Relaxed crystal structures

TaIrSi (Pnma), relaxed in r2SCAN:
{"group": "Pnma", "cell": {"a": 6.401, "b": 3.78, "c": 7.276}, "sites": [["Ta", "4c", 0.024, 0.25, 0.6715], ["Ir", "4c", 0.145, 0.25, 0.0654], ["Si", "4c", 0.7685, 0.25, 0.1242]]}

Re3IrSi4 (R3), relaxed in r2SCAN:
{"group": "R3", "cell": {"a": 6.742, "c": 8.261}, "sites": [["Ir", "3a", 0, 0, 0.135], ["Re", "9b", 0.3416, 0.423, 0.2915], ["Si", "3a", 0, 0, 0.8476], ["Si", "9b", 0.9521, 0.2302, 0.3869]]}

Sc2Re3Si4 (P21/c), relaxed in r2SCAN:
{"group": "P2_1/c", "cell": {"a": 6.65, "b": 6.608, "c": 6.526, "beta": 109.7}, "sites": [["Sc", "4e", 0.3075, 0.169, 0.442], ["Re", "4e", 0.267, 0.8509, 0.7417], ["Re", "2a", 0, 0, 0], ["Si", "4e", -0.007, 0.3618, 0.1339], ["Si", "4e", 0.5977, 0.454, 0.3716]]}

ThIr2Si2 (I4/mmm), relaxed in r2SCAN:
{"group": "I4/mmm", "cell": {"a": 4.107, "c": 10.163}, "sites": [["Th", "2a", 0, 0, 0], ["Ir", "4d", 0, 0.5, 0.25], ["Si", "4e", 0, 0, 0.3777]]}

ReIrSi2 (P21), relaxed in r2SCAN:
{"group": "P2_1", "cell": {"a": 4.724, "b": 4.753, "c": 4.88, "beta": 90.96}, "sites": [["Re", "2a", 0.1245, 0.132, 0.8794], ["Ir", "2a", 0.6267, 0.3924, 0.6213], ["Si", "2a", 0.8429, 0.8466, 0.5797], ["Si", "2a", 0.345, 0.6663, 0.9277]]}
